Relaxed structures: Ir(111) on SnO2-ended BaSnO3(001) (cubic perovskite structure)

The metal film is strained to fit the substrate, and the learned potential PET-MAD placed it. DFT then relaxed the substrate's upper half and the film's two nearest planes, with the rest of the film rigid.

The substrate's slab alone (12 Ba, 36 O and 12 Sn atoms), relaxed in r2SCAN+rVV10:
60
Lattice="4.1183 8.2366 0 -8.2366 8.2366 0 0 0 26.2691" pbc="T T F"
O -2.059 2.059 5.5
O -6.177 6.178 5.5
O -2.059 6.178 5.5
O 2.059 6.178 5.5
O -6.177 10.296 5.5
O -2.059 10.296 5.5
Ba 0 0 5.596
Ba -4.118 4.118 5.596
Ba 0 4.118 5.596
Ba -4.118 8.236 5.596
Ba 0 8.236 5.596
Ba -4.118 12.355 5.596
Sn -2.059 2.059 7.537
O 0 2.059 7.537
O -2.059 4.118 7.537
O 2.059 4.118 7.537
Sn -6.178 6.177 7.537
O -4.118 6.177 7.537
Sn -2.059 6.177 7.537
O 0 6.177 7.537
Sn 2.059 6.177 7.537
O -6.177 8.237 7.537
O -2.059 8.237 7.537
O 2.059 8.237 7.537
Sn -6.177 10.296 7.537
O -4.118 10.296 7.537
Sn -2.059 10.296 7.537
O 0 10.296 7.537
O -2.059 12.355 7.537
O -4.118 14.414 7.537
O -2.059 2.059 9.612
O -6.178 6.177 9.612
O -2.059 6.177 9.612
O 2.059 6.177 9.612
O -6.178 10.295 9.612
O -2.06 10.295 9.612
Ba 0 0 9.662
Ba -4.119 4.118 9.662
Ba 0 4.118 9.662
Ba -4.119 8.236 9.662
Ba 0 8.236 9.662
Ba -4.119 12.355 9.662
Sn -2.06 6.176 11.629
Sn 2.058 6.176 11.629
Sn -6.178 10.295 11.629
Sn -2.06 10.295 11.629
Sn 2.058 10.295 11.629
Sn -2.06 14.413 11.629
O -0.001 2.058 11.653
O -2.06 4.117 11.653
O 2.058 4.117 11.653
O -4.119 6.176 11.653
O -0.001 6.176 11.653
O -6.178 8.236 11.653
O -2.06 8.236 11.653
O 2.058 8.236 11.653
O -4.119 10.294 11.653
O -0.001 10.294 11.653
O -2.06 12.354 11.653
O -4.119 14.413 11.653

The strained film alone (64 Ir atoms), relaxed in r2SCAN+rVV10:
64
Lattice="4.1183 8.2366 0 -8.2366 8.2366 0 0 0 26.2691" pbc="T T F"
Ir -1.89 2.281 13.995
Ir 0.427 3.825 13.995
Ir -2.147 4.855 13.995
Ir -4.721 5.885 13.995
Ir 0.169 6.399 13.995
Ir -2.404 7.429 13.995
Ir 2.486 7.944 13.995
Ir -4.978 8.459 13.995
Ir -0.088 8.973 13.995
Ir -7.552 9.488 13.995
Ir -2.662 10.003 13.995
Ir -5.236 11.032 13.995
Ir -0.345 11.547 13.995
Ir -2.919 12.577 13.995
Ir -5.493 13.606 13.995
Ir -3.177 15.151 13.995
Ir -0.31 2.452 16.17
Ir -2.884 3.482 16.17
Ir -0.567 5.026 16.17
Ir -3.141 6.056 16.17
Ir 1.749 6.57 16.17
Ir -5.715 7.085 16.17
Ir -0.825 7.6 16.17
Ir -3.399 8.629 16.17
Ir 1.492 9.144 16.17
Ir -5.973 9.659 16.17
Ir -1.082 10.174 16.17
Ir -3.656 11.203 16.17
Ir -6.23 12.233 16.17
Ir -1.34 12.748 16.17
Ir -3.913 13.777 16.17
Ir -4.171 16.351 16.17
Ir -1.038 1.08 18.34
Ir 1.278 2.624 18.34
Ir -1.296 3.654 18.34
Ir -3.87 4.683 18.34
Ir 1.021 5.198 18.34
Ir -1.553 6.228 18.34
Ir 3.337 6.742 18.34
Ir -4.127 7.257 18.34
Ir 0.763 7.772 18.34
Ir -6.701 8.287 18.34
Ir -1.81 8.802 18.34
Ir -4.384 9.831 18.34
Ir 0.506 10.346 18.34
Ir -2.068 11.376 18.34
Ir -4.642 12.405 18.34
Ir -2.325 13.949 18.34
Ir 0.592 1.251 20.554
Ir -1.982 2.281 20.554
Ir 0.334 3.825 20.554
Ir -2.239 4.855 20.554
Ir 2.651 5.37 20.554
Ir -4.813 5.884 20.554
Ir 0.077 6.399 20.554
Ir -2.497 7.429 20.554
Ir 2.394 7.944 20.554
Ir -5.071 8.458 20.554
Ir -0.18 8.973 20.554
Ir -2.754 10.003 20.554
Ir -5.328 11.032 20.554
Ir -0.438 11.547 20.554
Ir -3.012 12.577 20.554
Ir -3.269 15.15 20.554
